Relaxed surfaces of CuVO3 (R-3)

Miller indices refer to the conventional cell with roughly a = 5.0 Å, c = 14.3 Å. A slab's termination, or an adsorbate's site, needn't be the most stable one. Unless it was free, the lattice is the bulk crystal's, which may come from another functional.

A (0001) slab (4 Cu, 12 O and 4 V atoms), relaxed in r2SCAN:
20
Lattice="4.9287 0 0 -2.4643 4.2684 0 0 0 23.2253" pbc="T T F"
Cu 0 0 7.786
O 3.096 0.026 8.204
O 0.939 1.574 8.204
O 3.358 2.669 8.204
V 0 2.846 8.959
V 2.464 1.423 9.552
O -0.875 1.572 10.34
O 1.541 2.725 10.34
O -0.666 4.24 10.34
Cu 0 0 11.27
Cu 0 2.846 11.955
O 3.388 0.121 12.885
O 0.875 1.274 12.885
O 3.13 2.874 12.885
V 2.464 1.423 13.674
V 0 0 14.267
O 1.571 0.177 15.021
O 3.99 1.272 15.021
O 1.832 2.82 15.021
Cu 0 2.846 15.439

A (0001) slab with H added as an adsorbate (12 Cu, 1 H, 36 O and 12 V atoms, net moment 1 μB), relaxed in r2SCAN with the first 33 atoms held:
61
Lattice="0 8.5367 0 -7.393 4.2684 0 0 0 23.2253" pbc="T T F"
Cu 0 0 6.536
Cu -2.464 4.268 6.536
Cu -4.929 8.537 6.536
O -1.571 2.669 6.954
O -4.297 4.294 6.954
O -6.454 5.842 6.954
O -1.526 5.842 6.954
O -4.035 6.937 6.954
O -6.761 8.563 6.954
O -1.832 8.563 6.954
O -3.99 10.111 6.954
O -6.499 11.205 6.954
V -4.929 2.846 7.709
V 0 2.846 7.709
V -2.464 7.114 7.709
V -2.464 1.423 8.302
V -4.929 5.691 8.302
V 0 5.691 8.302
O -0.875 1.572 9.09
O -3.388 2.725 9.09
O -5.594 4.24 9.09
O -0.666 4.24 9.09
O -3.339 5.84 9.09
O -5.852 6.993 9.09
O -0.924 6.993 9.09
O -3.13 8.509 9.09
O -5.804 10.108 9.09
Cu 0 0 10.02
Cu -2.464 4.268 10.02
Cu -4.929 8.537 10.02
Cu -4.929 2.846 10.705
Cu 0 2.846 10.705
Cu -2.464 7.114 10.705
O -1.823 2.899 11.628
O -1.611 5.549 11.634
O -4.266 7.157 11.612
O -6.49 8.654 11.645
O -1.599 8.662 11.643
O -4.049 4.403 11.679
O -6.529 5.539 11.682
O -4.08 9.817 11.684
O -6.711 11.39 11.651
V -0.014 5.685 12.425
V -4.928 5.759 12.423
V -2.451 1.486 12.478
V -0.149 8.513 12.927
V -2.497 4.311 13.023
V -4.92 8.595 13.027
O -1.009 1.337 13.784
O -3.144 2.863 13.772
O -0.926 4.457 13.774
O -3.422 5.595 13.783
O -5.566 7.103 13.762
O -0.627 7.064 13.783
O -3.385 8.731 13.824
O -5.899 9.798 13.81
O -5.839 4.538 13.969
Cu -0.01 2.866 14.175
Cu -2.449 7.156 14.212
Cu -4.974 11.364 14.201
H -5.891 5.12 14.737

A (0001) slab (12 Cu, 36 O and 12 V atoms), relaxed in HSE06+D4 with the first 33 atoms held:
60
Lattice="0 8.5367 0 -7.393 4.2684 0 0 0 23.2253" pbc="T T F"
Cu 0 0 6.536
Cu -2.464 4.268 6.536
Cu -4.929 8.537 6.536
O -1.571 2.669 6.954
O -4.297 4.294 6.954
O -6.454 5.842 6.954
O -1.526 5.842 6.954
O -4.035 6.937 6.954
O -6.761 8.563 6.954
O -1.832 8.563 6.954
O -3.99 10.111 6.954
O -6.499 11.205 6.954
V -4.929 2.846 7.709
V 0 2.846 7.709
V -2.464 7.114 7.709
V -2.464 1.423 8.302
V -4.929 5.691 8.302
V 0 5.691 8.302
O -0.875 1.572 9.09
O -3.388 2.725 9.09
O -5.594 4.24 9.09
O -0.666 4.24 9.09
O -3.339 5.84 9.09
O -5.852 6.993 9.09
O -0.924 6.993 9.09
O -3.13 8.509 9.09
O -5.804 10.108 9.09
Cu 0 0 10.02
Cu -2.464 4.268 10.02
Cu -4.929 8.537 10.02
Cu -4.929 2.846 10.705
Cu 0 2.846 10.705
Cu -2.464 7.114 10.705
O -1.826 2.854 11.725
O -4.009 4.423 11.725
O -6.487 5.529 11.725
O -1.559 5.529 11.725
O -4.29 7.122 11.725
O -6.473 8.691 11.725
O -1.544 8.691 11.725
O -4.023 9.797 11.725
O -6.754 11.391 11.725
V -2.464 1.423 12.463
V -4.929 5.691 12.463
V 0 5.691 12.463
V 0 0 13.104
V -2.464 4.268 13.104
V -4.929 8.537 13.104
O -0.944 1.237 13.83
O -3.064 2.833 13.83
O -5.85 4.467 13.83
O -0.921 4.467 13.83
O -3.408 5.505 13.83
O -5.528 7.101 13.83
O -0.599 7.101 13.83
O -3.386 8.736 13.83
O -5.872 9.774 13.83
Cu -4.929 2.846 14.303
Cu 0 2.846 14.303
Cu -2.464 7.114 14.303

A (0001) slab with H added as an adsorbate (12 Cu, 1 H, 36 O and 12 V atoms, net moment 1 μB), relaxed in HSE06+D4 with the first 33 atoms held:
61
Lattice="0 8.5367 0 -7.393 4.2684 0 0 0 23.2253" pbc="T T F"
Cu 0 0 6.536
Cu -2.464 4.268 6.536
Cu -4.929 8.537 6.536
O -1.571 2.669 6.954
O -4.297 4.294 6.954
O -6.454 5.842 6.954
O -1.526 5.842 6.954
O -4.035 6.937 6.954
O -6.761 8.563 6.954
O -1.832 8.563 6.954
O -3.99 10.111 6.954
O -6.499 11.205 6.954
V -4.929 2.846 7.709
V 0 2.846 7.709
V -2.464 7.114 7.709
V -2.464 1.423 8.302
V -4.929 5.691 8.302
V 0 5.691 8.302
O -0.875 1.572 9.09
O -3.388 2.725 9.09
O -5.594 4.24 9.09
O -0.666 4.24 9.09
O -3.339 5.84 9.09
O -5.852 6.993 9.09
O -0.924 6.993 9.09
O -3.13 8.509 9.09
O -5.804 10.108 9.09
Cu 0 0 10.02
Cu -2.464 4.268 10.02
Cu -4.929 8.537 10.02
Cu -4.929 2.846 10.705
Cu 0 2.846 10.705
Cu -2.464 7.114 10.705
O -1.851 2.862 11.655
O -6.497 5.525 11.733
O -1.612 5.535 11.732
O -4.296 7.164 11.723
O -6.528 8.682 11.687
O -1.615 8.683 11.745
O -6.745 11.353 11.738
O -4.046 4.463 11.789
O -4.05 9.787 11.812
V -2.427 1.53 12.51
V -0.011 5.644 12.453
V -4.975 5.774 12.47
V -0.176 8.467 12.999
V -2.524 4.375 13.114
V -4.871 8.591 13.131
O -1.052 1.319 13.804
O -3.111 2.898 13.796
O -0.947 4.479 13.805
O -5.553 7.102 13.802
O -5.914 9.755 13.837
O -3.419 5.578 13.899
O -0.604 7.073 13.865
O -5.86 4.557 13.989
O -3.447 8.744 13.988
Cu -0.026 2.852 14.268
Cu -4.982 11.359 14.275
Cu -2.437 7.176 14.382
H -5.924 5.136 14.753
